Relaxed structures: Im-3m Ra(110) on P4/mmm FePt(100)

1 cell of Ra(110) on 2 of FePt(100), with [1-11] along [011]; the film is strained by +5.0% and +0.9% in the plane and −0.8% along its normal. The learned potential PET-MAD placed the film on the substrate, for up to three pairs of terminations. DFT then relaxed up to 6 Å on each side of the interface, with the rest of the substrate held and the rest of the film rigid, and the same atoms of each slab alone.

The interface (Fe10Pt10Ra4), relaxed in r2SCAN+rVV10:
24
Lattice="2.7272 3.7091 0 -2.7272 3.7091 0 0 0 40.32" pbc="T T F"
Fe 0 0 7.34
Fe 0 3.709 7.34
Pt -1.364 1.855 8.704
Pt 1.364 1.855 8.704
Fe 0 0 10.067
Fe 0 3.709 10.067
Pt -1.364 1.855 11.431
Pt 1.364 1.855 11.431
Fe 0 0 12.794
Fe 0 3.709 12.794
Pt -1.364 1.855 14.158
Pt 1.364 1.855 14.158
Fe -2.723 3.709 15.479
Fe -0.004 3.709 15.477
Pt 1.364 1.881 16.87
Pt 1.364 5.538 16.87
Fe -2.567 3.709 18.269
Fe -0.147 3.709 18.251
Pt 1.36 2.186 19.619
Pt 1.361 5.232 19.619
Ra -1.309 3.705 21.684
Ra 1.431 3.797 25.455
Ra -1.29 3.773 28.995
Ra 1.438 3.291 32.704

The strained slab of Im-3m Ra(110) alone (Ra4), relaxed in r2SCAN+rVV10:
4
Lattice="2.7272 3.7091 0 -2.7272 3.7091 0 0 0 25.6" pbc="T T F"
Ra -0.851 3.623 7.508
Ra 1.877 3.727 11.042
Ra -0.849 3.866 14.643
Ra 1.879 3.384 18.352

The interface (Fe10Pt10Ra4), relaxed in r2SCAN+rVV10:
24
Lattice="2.7272 3.7091 0 -2.7272 3.7091 0 0 0 40.32" pbc="T T F"
Pt -1.364 1.855 7.351
Pt 1.364 1.855 7.351
Fe 0 0 8.715
Fe 0 3.709 8.715
Pt -1.364 1.855 10.078
Pt 1.364 1.855 10.078
Fe 0 0 11.442
Fe 0 3.709 11.442
Pt -1.364 1.855 12.805
Pt 1.364 1.855 12.805
Fe 0 0 14.169
Fe 0 3.709 14.169
Pt -1.362 1.855 15.524
Pt 1.363 1.854 15.523
Fe 0.001 3.719 16.866
Fe -0.001 7.41 16.865
Pt -1.344 1.857 18.287
Pt 1.345 1.853 18.286
Fe 0.002 3.781 19.364
Fe -0.003 7.348 19.363
Ra 0.03 1.852 21.926
Ra 0.026 5.549 25.725
Ra 0.026 1.825 29.287
Ra 0.026 5.052 32.996
